Relaxed structures: In0.375Al0.1875Ga0.4375As/In0.75Al0.25As0.25P0.75 on InP(001)

Each layer is strained to the substrate's lattice, and an alloy is one quasirandom cell.

A superlattice of the two layers (Al13As29Ga12In23P19), relaxed in r2SCAN:
96
Lattice="8.3226 0 0 0 8.3226 0 0 0 34.5139" pbc="T T T"
Al 0.004 4.14 0.604
Ga 4.156 4.138 0.648
Al 0.013 0.019 0.664
Ga 4.143 0.017 0.671
As 2.07 4.135 2.005
As 6.253 4.209 1.956
As 6.243 8.263 2.019
As 2.077 0.027 2.086
Ga 2.08 6.202 3.41
Ga 6.241 6.2 3.409
Ga 2.083 2.123 3.47
In 6.244 2.107 3.52
As 0.002 6.145 4.805
As 4.157 6.151 4.803
As 0.124 2.175 4.962
As 4.043 2.175 4.957
Al 0.033 4.205 6.354
Ga 4.12 4.209 6.354
In 0.043 8.275 6.367
In 4.119 8.278 6.37
As 6.241 4.17 7.688
As 2.076 4.276 7.81
As 6.244 0.006 7.88
As 2.08 8.217 8.002
In 2.08 2.13 9.391
In 6.24 2.138 9.387
Ga 2.083 6.199 9.385
In 6.245 6.197 9.379
As 0.11 6.208 10.873
As 4.058 6.219 10.866
As 0 2.106 11.004
As 4.158 2.095 10.997
Al 0.036 4.2 12.328
Ga 4.12 4.202 12.312
Al 0.029 8.277 12.262
Ga 4.121 8.274 12.3
As 6.228 4.289 13.615
As 6.257 8.192 13.601
As 2.055 8.303 13.721
As 2.095 4.175 13.752
In 6.243 2.082 15.037
Ga 2.085 2.072 15.102
Ga 6.241 6.236 15.128
Ga 2.083 6.245 15.164
As 4.087 1.977 16.527
As 0.082 2.185 16.525
As 8.312 6.136 16.546
As 4.175 6.336 16.548
Al 4.193 0.026 18.017
In 8.294 0.022 17.99
Al 0.016 4.128 18.036
In 4.147 4.135 18.016
As 2.172 0.089 19.44
P 6.148 0.108 19.411
P 1.979 4.071 19.432
P 6.343 4.054 19.383
Al 2.071 2.128 20.839
Al 6.244 2.098 20.784
In 6.246 6.229 20.783
In 2.069 6.202 20.865
P 4.174 2.12 22.088
P 8.304 2.089 22.114
P 4.183 6.22 22.27
P 8.295 6.237 22.298
In 4.202 0.047 23.646
In 8.277 0.045 23.685
In 4.172 4.126 23.704
In 8.313 4.122 23.736
As 2.087 0.007 25.207
P 6.232 0.011 25.21
P 2.107 4.153 25.212
P 6.218 4.152 25.215
In 2.128 2.118 26.748
In 6.2 2.085 26.698
In 6.203 6.238 26.711
In 2.125 6.203 26.764
As 8.306 2.201 28.245
P 4.184 1.991 28.254
As 8.307 6.119 28.31
P 4.184 6.329 28.309
Al 4.214 0.033 29.633
In 8.281 0.032 29.701
In 4.179 4.126 29.689
Al 8.309 4.118 29.771
As 2.201 0.109 31.076
P 6.124 0.104 31.096
P 1.998 4.05 31.096
P 6.327 4.061 31.13
Al 2.087 2.115 32.518
Al 6.228 2.074 32.491
In 2.086 6.212 32.482
In 6.23 6.256 32.497
P 4.163 2.096 33.819
P 8.314 2.057 33.809
P 4.146 6.232 33.969
P 0.011 6.261 33.962
